Relaxed surfaces of PtLiSc6I12 (R-3)

Miller indices refer to the conventional cell with roughly a = 14.8 Å, c = 10.2 Å. A slab's termination, or an adsorbate's site, needn't be the most stable one. Unless it was free, the lattice is the bulk crystal's, which may come from another functional.

A (11-20) slab (12 I, 1 Li, 1 Pt and 6 Sc atoms, net moment 1 μB), relaxed in r2SCAN+rVV10:
20
Lattice="9.2504 0 0 3.6778 9.4095 0 0 0 23.0308" pbc="T T F"
I 4.709 9 7.491
I 6.556 1.094 8.589
I 11.151 6.494 9.177
Sc 9.265 1.469 9.478
I 2.727 2.508 9.798
Sc 4.507 7.552 9.962
I 7.452 7.951 10.389
I 8.317 3.891 10.947
Sc 10.412 8.773 10.926
Pt 0 0 11.515
Li 1.839 4.705 11.515
Sc 2.516 0.637 12.105
I 4.612 5.519 12.083
I 5.477 1.458 12.642
Sc 8.421 1.858 13.069
I 10.201 6.901 13.233
Sc 3.663 7.94 13.553
I 1.777 2.916 13.854
I 6.372 8.315 14.442
I 8.22 0.41 15.54

A (11-20) slab with CO added as an adsorbate (1 C, 12 I, 1 Li, 1 O, 1 Pt and 6 Sc atoms, net moment 1 μB), relaxed in r2SCAN+rVV10 with the first 13 atoms held:
22
Lattice="9.2504 0 0 3.6778 9.4095 0 0 0 23.0308" pbc="T T F"
I 4.709 9 6.241
I 6.556 1.094 7.339
I 11.151 6.494 7.927
Sc 9.265 1.469 8.228
I 2.727 2.508 8.548
Sc 4.507 7.552 8.712
I 7.452 7.951 9.139
I 8.317 3.891 9.697
Sc 10.412 8.773 9.676
Pt 0 0 10.265
Li 1.839 4.705 10.265
I 4.612 5.519 10.833
Sc 2.516 0.637 10.855
I 5.478 1.465 11.383
Sc 8.426 1.861 11.819
I 10.165 6.912 11.961
Sc 3.655 7.911 12.324
I 1.781 2.929 12.606
I 6.394 8.35 13.19
C 3.623 6.464 14.21
I 8.206 0.449 14.291
O 3.62 5.762 15.091
